Relaxed structures from a DFT study of the Σ75 (7-51)[11-2] symmetric tilt grain boundary in bcc Mo

They can include metastable forms and reference structures, such as a clean host or a free molecule. Learned potentials proposed many of the starting structures, and made any amorphous part.

One form of the boundary (Mo140), relaxed in r2SCAN:
140
Lattice="7.7178 0 0 3.8589 11.1397 0 0 0 25.8776" pbc="T T T"
Mo 9.958 9.784 0.194
Mo 4.818 10.68 0.372
Mo 3.525 0.436 0.548
Mo 6.101 1.328 0.726
Mo 0.949 2.208 0.902
Mo 3.522 3.087 1.071
Mo 6.085 3.965 1.247
Mo 8.652 4.851 1.425
Mo 3.511 5.743 1.59
Mo 6.07 6.64 1.773
Mo 8.657 7.541 1.964
Mo 3.525 8.441 2.161
Mo 6.099 9.337 2.338
Mo 8.693 10.236 2.541
Mo 11.245 11.136 2.758
Mo 2.231 0.886 2.918
Mo 4.804 1.76 3.116
Mo 7.354 2.634 3.297
Mo 2.195 3.519 3.442
Mo 4.772 4.4 3.599
Mo 7.337 5.291 3.768
Mo 2.219 6.218 3.93
Mo 4.792 7.106 4.131
Mo 7.379 7.995 4.293
Mo 10.008 8.894 4.528
Mo 4.852 9.761 4.684
Mo 7.469 10.634 4.821
Mo 6.106 0.46 5.207
Mo 0.91 1.358 5.361
Mo 3.444 2.233 5.553
Mo 5.961 3.084 5.722
Mo 8.531 3.986 5.795
Mo 3.398 4.908 5.883
Mo 5.955 5.821 6.037
Mo 8.593 6.737 6.161
Mo 3.682 7.55 6.671
Mo 6.267 8.331 6.808
Mo 8.889 9.266 6.89
Mo 3.78 10.147 6.974
Mo 6.407 10.993 7.001
Mo 4.465 3.978 8.025
Mo 7.097 4.809 7.988
Mo 2.013 5.692 8.005
Mo 6.996 2.177 8.11
Mo 1.893 2.993 8.093
Mo 4.459 1.416 8.185
Mo 1.51 0.549 9.021
Mo 10.449 10.792 9.101
Mo 5.311 8.986 9.194
Mo 7.877 9.904 9.156
Mo 10.508 8.138 9.295
Mo 7.997 7.242 9.513
Mo 5.5 6.333 9.647
Mo 3.027 5.312 10.151
Mo 5.545 3.562 10.347
Mo 8.137 4.447 10.253
Mo 2.98 2.671 10.54
Mo 8.037 1.849 10.805
Mo 5.452 0.947 10.948
Mo 2.891 0.026 11.167
Mo 4.144 10.245 11.338
Mo 9.298 9.366 11.487
Mo 6.734 8.482 11.617
Mo 4.193 7.61 11.767
Mo 9.338 6.745 11.975
Mo 6.781 5.849 12.131
Mo 4.243 4.94 12.371
Mo 1.639 4.042 12.573
Mo 6.779 3.153 12.748
Mo 4.202 2.252 12.931
Mo 1.618 1.356 13.133
Mo 6.759 0.46 13.311
Mo 8.052 10.704 13.487
Mo 5.476 9.812 13.665
Mo 10.628 8.931 13.841
Mo 8.055 8.052 14.01
Mo 5.492 7.174 14.185
Mo 2.924 6.289 14.364
Mo 8.066 5.396 14.529
Mo 5.506 4.5 14.712
Mo 2.92 3.599 14.903
Mo 8.052 2.698 15.1
Mo 5.477 1.803 15.276
Mo 2.884 0.903 15.48
Mo 0.331 0.004 15.697
Mo 9.346 10.254 15.857
Mo 6.773 9.38 16.055
Mo 4.222 8.506 16.235
Mo 9.382 7.621 16.381
Mo 6.804 6.74 16.538
Mo 4.24 5.849 16.707
Mo 9.357 4.922 16.869
Mo 6.785 4.033 17.07
Mo 4.198 3.145 17.232
Mo 1.569 2.246 17.467
Mo 6.724 1.378 17.623
Mo 4.108 0.505 17.76
Mo 5.471 10.68 18.146
Mo 10.667 9.781 18.299
Mo 8.133 8.906 18.492
Mo 3.045 7.153 18.734
Mo 5.616 8.056 18.661
Mo 8.179 6.231 18.821
Mo 5.622 5.319 18.975
Mo 2.984 4.403 19.1
Mo 7.894 3.59 19.61
Mo 5.31 2.809 19.746
Mo 2.688 1.874 19.828
Mo 5.17 0.146 19.939
Mo 7.797 0.993 19.913
Mo 9.563 5.448 20.943
Mo 4.479 6.331 20.927
Mo 7.112 7.162 20.964
Mo 9.684 8.147 21.032
Mo 4.58 8.963 21.049
Mo 7.117 9.724 21.124
Mo 1.128 0.347 22.04
Mo 10.067 10.591 21.959
Mo 3.7 1.236 22.094
Mo 6.265 2.154 22.133
Mo 1.068 3.002 22.233
Mo 3.58 3.898 22.452
Mo 6.077 4.806 22.586
Mo 8.55 5.828 23.09
Mo 3.44 6.693 23.192
Mo 6.032 7.577 23.286
Mo 8.597 8.469 23.479
Mo 3.539 9.29 23.743
Mo 6.124 10.192 23.887
Mo 8.686 11.114 24.105
Mo 7.433 0.895 24.276
Mo 2.279 1.773 24.426
Mo 4.843 2.658 24.555
Mo 7.384 3.53 24.706
Mo 2.238 4.395 24.913
Mo 4.796 5.291 25.07
Mo 7.333 6.199 25.309
Mo 9.938 7.098 25.512
Mo 4.797 7.987 25.687
Mo 7.375 8.888 25.87

One form of the boundary (Mo138), relaxed in r2SCAN:
138
Lattice="7.7178 0 0 3.8589 11.1397 0 0 0 25.5135" pbc="T T T"
Mo 7.415 9.164 0.072
Mo 10.001 10.052 0.232
Mo 4.855 10.94 0.427
Mo 3.597 0.725 0.592
Mo 6.162 1.617 0.765
Mo 1.021 2.499 0.916
Mo 3.58 3.384 1.064
Mo 6.13 4.26 1.245
Mo 8.707 5.133 1.437
Mo 3.549 6.025 1.592
Mo 6.1 6.925 1.821
Mo 8.698 7.822 2.027
Mo 3.557 8.718 2.209
Mo 6.143 9.623 2.403
Mo 8.714 10.519 2.59
Mo 7.424 0.273 2.768
Mo 2.272 1.161 2.937
Mo 4.842 2.043 3.108
Mo 7.413 2.927 3.281
Mo 2.269 3.809 3.456
Mo 4.84 4.696 3.625
Mo 7.402 5.589 3.808
Mo 2.266 6.481 3.987
Mo 4.841 7.375 4.176
Mo 7.417 8.276 4.36
Mo 10.001 9.167 4.541
Mo 4.884 10.064 4.752
Mo 7.423 10.975 4.988
Mo 6.123 0.731 5.141
Mo 0.98 1.6 5.349
Mo 3.521 2.471 5.504
Mo 6.083 3.356 5.628
Mo 8.646 4.235 5.78
Mo 3.536 5.155 5.953
Mo 6.096 6.075 6.172
Mo 8.682 6.976 6.311
Mo 3.621 7.795 6.574
Mo 6.186 8.688 6.768
Mo 8.775 9.573 6.862
Mo 3.668 10.438 6.967
Mo 2.284 0.318 7.464
Mo 4.782 1.229 7.605
Mo 7.295 2.122 7.819
Mo 2.096 2.973 7.925
Mo 4.662 3.891 7.964
Mo 7.23 4.78 8.018
Mo 2.15 5.675 8.101
Mo 5.1 6.543 8.936
Mo 7.636 7.306 9.005
Mo 10.251 8.119 9.025
Mo 5.105 9.104 9.088
Mo 7.738 9.936 9.128
Mo 10.368 10.818 9.114
Mo 8.28 4.126 10.144
Mo 3.195 4.973 10.116
Mo 5.672 3.244 10.227
Mo 3.052 2.31 10.305
Mo 8.185 1.53 10.437
Mo 5.374 0.717 10.959
Mo 6.594 10.94 11.085
Mo 4.039 10.03 11.235
Mo 9.173 9.107 11.322
Mo 6.603 8.204 11.393
Mo 4.088 7.354 11.56
Mo 9.271 6.479 11.753
Mo 6.749 5.578 11.911
Mo 4.25 4.615 12.298
Mo 1.633 3.739 12.43
Mo 6.788 2.871 12.593
Mo 4.162 1.976 12.828
Mo 1.576 1.088 12.988
Mo 6.722 0.2 13.184
Mo 7.98 10.414 13.348
Mo 5.414 9.523 13.522
Mo 10.556 8.641 13.673
Mo 7.997 7.755 13.82
Mo 5.447 6.88 14.002
Mo 2.87 6.006 14.194
Mo 8.028 5.115 14.349
Mo 5.476 4.215 14.578
Mo 2.879 3.318 14.783
Mo 8.02 2.421 14.965
Mo 5.434 1.517 15.159
Mo 2.862 0.62 15.347
Mo 4.152 10.867 15.525
Mo 9.304 9.979 15.694
Mo 6.735 9.097 15.864
Mo 4.163 8.213 16.038
Mo 9.307 7.33 16.213
Mo 6.737 6.444 16.382
Mo 4.175 5.55 16.564
Mo 9.31 4.659 16.744
Mo 6.736 3.765 16.932
Mo 4.16 2.864 17.117
Mo 1.576 1.973 17.298
Mo 6.693 1.075 17.509
Mo 4.154 0.165 17.745
Mo 5.453 10.409 17.898
Mo 10.596 9.54 18.106
Mo 8.056 8.669 18.261
Mo 5.493 7.784 18.385
Mo 2.931 6.905 18.537
Mo 8.041 5.985 18.71
Mo 5.481 5.065 18.929
Mo 2.895 4.163 19.067
Mo 7.956 3.345 19.331
Mo 5.391 2.452 19.525
Mo 2.802 1.567 19.619
Mo 7.909 0.701 19.724
Mo 9.293 10.822 20.22
Mo 6.795 9.91 20.362
Mo 4.281 9.017 20.576
Mo 6.915 7.248 20.721
Mo 9.481 8.167 20.682
Mo 4.347 6.36 20.774
Mo 9.427 5.465 20.858
Mo 6.476 4.597 21.693
Mo 6.472 2.036 21.845
Mo 1.326 3.021 21.781
Mo 3.94 3.834 21.761
Mo 1.209 0.322 21.87
Mo 3.839 1.203 21.885
Mo 8.382 6.167 22.873
Mo 3.297 7.013 22.901
Mo 5.905 7.895 22.983
Mo 8.525 8.83 23.062
Mo 3.392 9.609 23.194
Mo 6.203 10.423 23.716
Mo 4.983 0.2 23.842
Mo 7.538 1.109 23.991
Mo 2.404 2.033 24.079
Mo 4.974 2.935 24.149
Mo 7.489 3.786 24.317
Mo 2.305 4.661 24.51
Mo 4.828 5.562 24.667
Mo 7.327 6.525 25.055
Mo 9.943 7.401 25.187
Mo 4.788 8.269 25.35

One form of the boundary (Mo138), relaxed in r2SCAN:
138
Lattice="7.7178 0 0 3.8589 11.1397 0 0 0 25.5591" pbc="T T T"
Mo 5.275 7.428 0.007
Mo 7.846 8.313 0.184
Mo 10.415 9.204 0.371
Mo 5.271 10.102 0.542
Mo 7.844 11 0.703
Mo 6.556 0.761 0.867
Mo 1.41 1.677 1.056
Mo 3.987 2.57 1.231
Mo 6.58 3.475 1.43
Mo 9.143 4.37 1.65
Mo 3.995 5.251 1.831
Mo 6.566 6.12 2.056
Mo 9.12 6.986 2.241
Mo 3.976 7.865 2.393
Mo 6.539 8.731 2.562
Mo 9.107 9.618 2.709
Mo 3.987 10.541 2.851
Mo 2.671 0.304 3.006
Mo 5.282 1.218 3.159
Mo 7.856 2.144 3.394
Mo 2.709 3.053 3.564
Mo 5.337 3.892 3.728
Mo 7.86 4.819 4.134
Mo 2.708 5.716 4.299
Mo 5.261 6.563 4.559
Mo 7.794 7.401 4.749
Mo 10.362 8.291 4.811
Mo 5.211 9.199 4.892
Mo 7.794 10.11 4.962
Mo 10.411 11.029 5.061
Mo 1.334 0.87 5.301
Mo 3.962 1.702 5.348
Mo 6.785 2.641 5.879
Mo 1.677 3.486 5.959
Mo 4.405 4.233 5.994
Mo 5.276 0.632 7.096
Mo 6.429 8.149 7.143
Mo 9.017 9.023 7.126
Mo 3.851 9.938 7.105
Mo 6.464 10.819 7.089
Mo 9.008 6.356 7.162
Mo 3.853 7.225 7.165
Mo 6.422 5.529 7.461
Mo 3.592 4.658 8.213
Mo 8.694 3.76 8.32
Mo 6.144 2.949 8.404
Mo 3.628 2.013 8.604
Mo 1.118 1.112 8.721
Mo 6.386 0.079 9.17
Mo 5.05 9.413 9.342
Mo 7.633 10.326 9.256
Mo 10.189 8.499 9.456
Mo 7.609 7.642 9.561
Mo 5.053 6.803 9.735
Mo 2.399 5.949 10.023
Mo 7.546 5.058 10.192
Mo 4.991 4.174 10.43
Mo 2.399 3.266 10.63
Mo 7.566 2.373 10.803
Mo 4.989 1.502 10.974
Mo 2.433 0.593 11.125
Mo 3.765 10.813 11.349
Mo 8.876 9.896 11.515
Mo 6.3 8.997 11.671
Mo 3.724 8.112 11.855
Mo 8.867 7.232 12.025
Mo 6.299 6.36 12.2
Mo 3.724 5.477 12.406
Mo 8.869 4.589 12.606
Mo 6.302 3.711 12.786
Mo 3.731 2.826 12.964
Mo 1.161 1.935 13.151
Mo 6.306 1.038 13.322
Mo 3.733 0.139 13.482
Mo 5.021 10.379 13.647
Mo 10.166 9.463 13.836
Mo 7.59 8.569 14.01
Mo 4.996 7.665 14.209
Mo 2.434 6.77 14.43
Mo 7.581 5.889 14.61
Mo 5.011 5.02 14.836
Mo 2.457 4.154 15.021
Mo 7.601 3.275 15.173
Mo 5.038 2.409 15.342
Mo 2.47 1.522 15.489
Mo 7.59 0.598 15.631
Mo 8.906 10.836 15.786
Mo 6.294 9.921 15.939
Mo 3.72 8.996 16.173
Mo 8.868 8.087 16.344
Mo 6.239 7.248 16.508
Mo 3.717 6.321 16.913
Mo 8.869 5.424 17.078
Mo 6.316 4.576 17.338
Mo 3.783 3.738 17.529
Mo 1.215 2.848 17.59
Mo 3.783 1.03 17.742
Mo 6.366 1.941 17.671
Mo 1.165 0.111 17.84
Mo 7.615 9.437 18.128
Mo 10.243 10.27 18.081
Mo 9.899 7.654 18.739
Mo 4.792 8.499 18.658
Mo 7.171 6.906 18.773
Mo 5.112 0.32 19.868
Mo 7.725 1.201 19.885
Mo 2.559 2.117 19.906
Mo 5.147 2.991 19.922
Mo 7.724 3.915 19.945
Mo 2.569 4.783 19.941
Mo 6.3 10.508 19.876
Mo 5.155 5.611 20.241
Mo 7.984 6.481 20.993
Mo 2.883 7.38 21.1
Mo 5.433 8.191 21.183
Mo 7.949 9.126 21.383
Mo 10.459 10.028 21.5
Mo 5.191 11.061 21.949
Mo 3.943 0.814 22.036
Mo 6.527 1.727 22.122
Mo 1.388 2.641 22.236
Mo 3.968 3.498 22.341
Mo 6.524 4.336 22.514
Mo 9.177 5.191 22.803
Mo 4.031 6.081 22.971
Mo 6.586 6.966 23.209
Mo 9.177 7.874 23.41
Mo 4.011 8.767 23.582
Mo 6.588 9.637 23.754
Mo 9.144 10.546 23.904
Mo 7.812 0.327 24.128
Mo 2.701 1.243 24.294
Mo 5.276 2.143 24.451
Mo 7.853 3.028 24.634
Mo 2.71 3.908 24.805
Mo 5.278 4.78 24.98
Mo 7.852 5.663 25.185
Mo 2.708 6.551 25.385

One form of the boundary (Mo138), relaxed in r2SCAN:
138
Lattice="7.7178 0 0 3.8589 11.1397 0 0 0 25.5621" pbc="T T T"
Mo 9.992 7.64 0.132
Mo 4.877 8.532 0.339
Mo 7.435 9.401 0.513
Mo 10.063 10.312 0.681
Mo 0.997 0.102 0.957
Mo 3.538 1.001 1.127
Mo 6.085 1.859 1.291
Mo 8.627 2.748 1.43
Mo 3.469 3.628 1.569
Mo 6.059 4.529 1.712
Mo 8.601 5.443 1.903
Mo 3.501 6.367 2.051
Mo 6.246 7.19 2.452
Mo 8.815 7.981 2.61
Mo 3.702 8.919 2.716
Mo 6.274 9.817 2.806
Mo 8.897 10.629 2.856
Mo 7.349 0.719 3.469
Mo 2.069 1.63 3.614
Mo 4.611 2.481 3.834
Mo 7.144 3.384 3.798
Mo 2.025 4.281 3.794
Mo 4.674 5.178 3.834
Mo 4.044 0.066 4.933
Mo 5.299 7.633 5.048
Mo 7.822 8.487 5.011
Mo 10.377 9.42 5.013
Mo 5.246 10.307 4.999
Mo 2.792 6.75 5.289
Mo 8.036 5.807 5.43
Mo 5.612 4.741 5.984
Mo 3.003 3.903 6.064
Mo 8.13 3.007 6.151
Mo 5.566 2.122 6.338
Mo 2.841 1.324 6.678
Mo 0.24 0.416 6.83
Mo 9.264 10.615 7.044
Mo 6.658 9.699 7.186
Mo 4.095 8.815 7.317
Mo 9.256 7.932 7.441
Mo 6.722 7.066 7.577
Mo 4.156 6.202 7.777
Mo 9.321 5.301 7.936
Mo 6.79 4.391 8.194
Mo 4.185 3.499 8.401
Mo 1.596 2.621 8.586
Mo 6.736 1.709 8.783
Mo 4.156 0.826 8.972
Mo 5.429 11.06 9.149
Mo 10.581 10.163 9.331
Mo 8.001 9.269 9.493
Mo 5.434 8.383 9.663
Mo 2.861 7.495 9.831
Mo 8.014 6.617 10.004
Mo 5.451 5.733 10.177
Mo 2.885 4.845 10.357
Mo 8.034 3.952 10.557
Mo 5.449 3.057 10.749
Mo 2.867 2.159 10.941
Mo 8 1.265 11.135
Mo 5.44 0.365 11.342
Mo 6.737 10.619 11.5
Mo 4.164 9.726 11.671
Mo 9.319 8.843 11.856
Mo 6.754 7.954 12.023
Mo 4.176 7.07 12.182
Mo 9.326 6.175 12.362
Mo 6.738 5.271 12.545
Mo 4.165 4.389 12.74
Mo 1.584 3.5 12.913
Mo 6.7 2.608 13.12
Mo 4.141 1.739 13.294
Mo 1.514 0.828 13.462
Mo 10.579 11.038 13.738
Mo 8.038 10.139 13.908
Mo 5.492 9.281 14.072
Mo 2.95 8.392 14.211
Mo 8.107 7.511 14.35
Mo 5.518 6.61 14.493
Mo 2.976 5.696 14.684
Mo 8.076 4.773 14.832
Mo 5.331 3.95 15.233
Mo 2.762 3.159 15.391
Mo 7.874 2.221 15.497
Mo 2.68 0.511 15.637
Mo 5.303 1.322 15.587
Mo 4.228 10.421 16.25
Mo 9.508 9.51 16.395
Mo 6.903 5.961 16.615
Mo 9.551 6.859 16.575
Mo 4.433 7.756 16.579
Mo 6.966 8.659 16.615
Mo 7.533 11.074 17.715
Mo 6.331 0.833 17.78
Mo 1.2 1.72 17.794
Mo 3.755 2.653 17.792
Mo 6.278 3.507 17.829
Mo 8.785 4.39 18.07
Mo 3.541 5.333 18.211
Mo 5.965 6.399 18.765
Mo 8.574 7.237 18.845
Mo 3.447 8.133 18.933
Mo 6.01 9.017 19.119
Mo 8.736 9.816 19.459
Mo 11.337 10.724 19.611
Mo 2.312 0.525 19.825
Mo 4.918 1.44 19.967
Mo 7.482 2.324 20.098
Mo 2.321 3.207 20.222
Mo 4.855 4.074 20.358
Mo 7.421 4.938 20.559
Mo 2.255 5.839 20.717
Mo 4.787 6.748 20.975
Mo 7.392 7.641 21.182
Mo 9.981 8.519 21.367
Mo 4.841 9.431 21.564
Mo 7.421 10.313 21.753
Mo 6.148 0.079 21.93
Mo 0.996 0.977 22.112
Mo 3.576 1.871 22.274
Mo 6.143 2.756 22.444
Mo 8.716 3.644 22.612
Mo 3.563 4.523 22.785
Mo 6.126 5.407 22.958
Mo 8.692 6.295 23.138
Mo 3.543 7.188 23.338
Mo 6.127 8.082 23.53
Mo 8.709 8.981 23.722
Mo 3.577 9.875 23.916
Mo 6.137 10.775 24.123
Mo 4.84 0.52 24.281
Mo 7.412 1.414 24.452
Mo 2.257 2.296 24.637
Mo 4.823 3.185 24.804
Mo 7.401 4.069 24.963
Mo 2.25 4.964 25.143
Mo 4.838 5.868 25.327
Mo 7.411 6.751 25.521

The cleaved cell (Mo138), relaxed in r2SCAN:
138
Lattice="7.7178 0 0 3.8589 11.1397 0 0 0 38.5135" pbc="T T F"
Mo 2.866 4.994 6.912
Mo 8.086 4.111 7.091
Mo 5.46 3.205 7.206
Mo 2.928 2.426 7.363
Mo 8.069 1.533 7.533
Mo 5.483 0.678 7.685
Mo 6.758 10.9 7.888
Mo 4.178 10.006 8.052
Mo 9.35 9.105 8.22
Mo 6.775 8.216 8.399
Mo 4.203 7.355 8.539
Mo 9.347 6.449 8.641
Mo 6.764 5.553 8.834
Mo 4.169 4.665 9.024
Mo 1.57 3.735 9.26
Mo 6.723 2.852 9.44
Mo 4.162 1.965 9.629
Mo 1.602 1.063 9.801
Mo 6.747 0.179 9.971
Mo 8.039 10.431 10.138
Mo 5.456 9.537 10.326
Mo 10.595 8.649 10.488
Mo 8.011 7.766 10.671
Mo 5.442 6.877 10.855
Mo 2.865 5.988 11.041
Mo 8.013 5.104 11.216
Mo 5.453 4.204 11.419
Mo 2.883 3.313 11.618
Mo 8.024 2.413 11.811
Mo 5.448 1.512 11.996
Mo 2.881 0.618 12.171
Mo 4.17 10.869 12.345
Mo 9.324 9.987 12.527
Mo 6.765 9.107 12.698
Mo 4.189 8.217 12.869
Mo 9.334 7.333 13.049
Mo 6.754 6.44 13.227
Mo 4.19 5.547 13.408
Mo 9.321 4.65 13.593
Mo 6.741 3.76 13.778
Mo 4.161 2.857 13.96
Mo 1.582 1.97 14.137
Mo 6.7 1.077 14.343
Mo 4.164 0.168 14.58
Mo 5.463 10.413 14.734
Mo 10.604 9.547 14.941
Mo 8.063 8.674 15.095
Mo 5.498 7.792 15.22
Mo 2.937 6.913 15.372
Mo 8.048 5.987 15.543
Mo 5.483 5.065 15.763
Mo 2.898 4.164 15.902
Mo 7.958 3.345 16.177
Mo 5.396 2.456 16.362
Mo 2.806 1.566 16.458
Mo 7.913 0.702 16.558
Mo 9.297 10.824 17.06
Mo 6.802 9.914 17.195
Mo 4.291 9.018 17.412
Mo 9.492 8.167 17.515
Mo 4.358 6.361 17.611
Mo 6.923 7.251 17.554
Mo 9.436 5.464 17.694
Mo 1.328 3.02 18.62
Mo 3.944 3.843 18.611
Mo 6.471 4.598 18.558
Mo 1.212 0.328 18.708
Mo 3.842 1.208 18.722
Mo 6.474 2.041 18.685
Mo 8.387 6.175 19.702
Mo 3.299 7.014 19.733
Mo 5.905 7.9 19.81
Mo 8.529 8.833 19.893
Mo 3.401 9.612 20.031
Mo 6.213 10.427 20.552
Mo 4.99 0.202 20.672
Mo 7.547 1.113 20.825
Mo 2.413 2.037 20.916
Mo 4.984 2.935 20.989
Mo 7.496 3.788 21.154
Mo 2.31 4.663 21.345
Mo 4.832 5.563 21.499
Mo 7.331 6.528 21.885
Mo 9.947 7.401 22.02
Mo 4.788 8.271 22.181
Mo 7.417 9.164 22.412
Mo 10.002 10.053 22.578
Mo 4.857 10.942 22.776
Mo 3.602 0.731 22.945
Mo 6.167 1.628 23.114
Mo 1.028 2.511 23.268
Mo 3.585 3.396 23.415
Mo 6.136 4.27 23.59
Mo 8.711 5.141 23.785
Mo 3.555 6.03 23.949
Mo 6.104 6.927 24.168
Mo 8.7 7.823 24.369
Mo 3.556 8.718 24.549
Mo 6.142 9.619 24.744
Mo 8.724 10.513 24.923
Mo 7.438 0.273 25.103
Mo 2.291 1.163 25.276
Mo 4.872 2.052 25.457
Mo 7.441 2.938 25.638
Mo 2.298 3.822 25.813
Mo 4.856 4.704 25.988
Mo 7.425 5.589 26.169
Mo 2.278 6.48 26.344
Mo 4.849 7.372 26.515
Mo 7.421 8.27 26.703
Mo 9.999 9.172 26.895
Mo 4.848 10.065 27.095
Mo 7.411 10.967 27.288
Mo 6.124 0.709 27.469
Mo 0.979 1.6 27.659
Mo 3.547 2.483 27.842
Mo 6.13 3.367 28.023
Mo 8.709 4.257 28.189
Mo 3.575 5.151 28.373
Mo 6.142 6.04 28.543
Mo 8.715 6.925 28.712
Mo 3.559 7.826 28.888
Mo 6.123 8.717 29.075
Mo 8.686 9.599 29.25
Mo 11.284 10.527 29.488
Mo 2.301 0.276 29.68
Mo 4.883 1.171 29.872
Mo 7.465 2.075 29.971
Mo 2.315 2.937 30.115
Mo 4.889 3.826 30.29
Mo 7.435 4.726 30.459
Mo 2.296 5.622 30.624
Mo 4.877 6.537 30.826
Mo 7.467 7.397 30.977
Mo 10.043 8.287 31.15
Mo 4.862 9.071 31.301
Mo 7.487 9.978 31.425
Mo 9.973 10.854 31.601

The cleaved cell (Mo138), relaxed in r2SCAN:
138
Lattice="7.7178 0 0 3.8589 11.1397 0 0 0 38.5135" pbc="T T F"
Mo 8.005 4.115 6.679
Mo 5.507 3.24 6.86
Mo 2.886 2.337 6.977
Mo 8.066 1.558 7.131
Mo 5.492 0.664 7.3
Mo 6.761 10.942 7.453
Mo 4.18 10.033 7.655
Mo 9.32 9.138 7.814
Mo 6.772 8.236 7.989
Mo 4.198 7.348 8.16
Mo 9.346 6.489 8.311
Mo 6.771 5.574 8.411
Mo 4.183 4.684 8.603
Mo 1.59 3.792 8.791
Mo 6.708 2.863 9.033
Mo 4.149 1.979 9.209
Mo 1.588 1.092 9.399
Mo 6.745 0.192 9.566
Mo 8.031 10.448 9.736
Mo 5.464 9.561 9.908
Mo 10.599 8.668 10.091
Mo 8.02 7.777 10.254
Mo 5.436 6.893 10.439
Mo 2.865 6.004 10.618
Mo 8.005 5.113 10.801
Mo 5.437 4.228 10.986
Mo 2.873 3.331 11.189
Mo 8.02 2.439 11.396
Mo 5.442 1.533 11.586
Mo 2.88 0.638 11.765
Mo 4.164 10.887 11.938
Mo 9.319 10.002 12.118
Mo 6.757 9.125 12.288
Mo 4.187 8.237 12.456
Mo 9.331 7.347 12.634
Mo 6.753 6.457 12.807
Mo 4.183 5.56 12.988
Mo 9.323 4.669 13.177
Mo 6.74 3.777 13.373
Mo 4.166 2.879 13.539
Mo 1.581 1.989 13.716
Mo 6.696 1.092 13.93
Mo 4.159 0.186 14.172
Mo 5.463 10.429 14.321
Mo 10.602 9.563 14.533
Mo 8.06 8.692 14.686
Mo 5.496 7.806 14.812
Mo 2.937 6.931 14.956
Mo 8.048 6.01 15.127
Mo 5.484 5.082 15.345
Mo 2.894 4.178 15.487
Mo 7.953 3.361 15.756
Mo 2.805 1.584 16.041
Mo 5.389 2.473 15.955
Mo 7.912 0.725 16.144
Mo 9.298 10.837 16.649
Mo 6.802 9.924 16.786
Mo 4.293 9.031 17.006
Mo 6.925 7.261 17.143
Mo 9.491 8.181 17.111
Mo 4.354 6.368 17.195
Mo 9.431 5.476 17.269
Mo 1.323 3.037 18.213
Mo 3.933 3.848 18.204
Mo 6.466 4.607 18.156
Mo 1.201 0.341 18.292
Mo 3.835 1.218 18.31
Mo 6.467 2.049 18.272
Mo 8.391 6.166 19.289
Mo 3.3 7.013 19.316
Mo 5.905 7.893 19.402
Mo 8.528 8.827 19.493
Mo 3.401 9.612 19.634
Mo 6.202 10.425 20.132
Mo 4.976 0.202 20.262
Mo 7.535 1.109 20.412
Mo 2.404 2.034 20.51
Mo 4.978 2.936 20.575
Mo 7.489 3.787 20.746
Mo 2.309 4.661 20.94
Mo 4.829 5.558 21.093
Mo 7.327 6.521 21.471
Mo 9.942 7.396 21.611
Mo 4.783 8.263 21.77
Mo 7.409 9.158 21.999
Mo 9.996 10.046 22.166
Mo 4.853 10.932 22.366
Mo 3.597 0.723 22.53
Mo 6.167 1.62 22.709
Mo 1.028 2.5 22.852
Mo 3.582 3.39 23.006
Mo 6.131 4.262 23.184
Mo 8.707 5.131 23.379
Mo 3.548 6.026 23.546
Mo 6.099 6.925 23.764
Mo 8.695 7.818 23.963
Mo 3.549 8.711 24.142
Mo 6.131 9.617 24.33
Mo 8.715 10.506 24.515
Mo 7.435 0.269 24.696
Mo 2.282 1.161 24.865
Mo 4.862 2.042 25.04
Mo 7.429 2.934 25.241
Mo 2.287 3.811 25.405
Mo 4.853 4.696 25.571
Mo 7.418 5.587 25.75
Mo 2.269 6.479 25.932
Mo 4.845 7.368 26.111
Mo 7.417 8.26 26.304
Mo 9.999 9.173 26.486
Mo 4.844 10.06 26.686
Mo 7.406 10.955 26.881
Mo 6.118 0.701 27.063
Mo 0.991 1.592 27.26
Mo 3.548 2.476 27.435
Mo 6.152 3.353 27.575
Mo 8.697 4.265 27.786
Mo 3.566 5.149 27.928
Mo 6.137 6.019 28.136
Mo 8.679 6.944 28.283
Mo 3.542 7.829 28.487
Mo 6.101 8.704 28.678
Mo 8.677 9.593 28.849
Mo 11.274 10.515 29.082
Mo 2.288 0.261 29.273
Mo 4.86 1.134 29.449
Mo 7.443 2.093 29.535
Mo 2.308 2.922 29.81
Mo 4.856 3.833 29.907
Mo 7.431 4.713 30.083
Mo 2.294 5.6 30.236
Mo 4.849 6.503 30.514
Mo 7.466 7.386 30.551
Mo 10.063 8.317 30.781
Mo 4.865 9.057 30.921
Mo 7.486 9.95 31.033
Mo 9.969 10.834 31.198
Mo 3.562 4.372 31.835
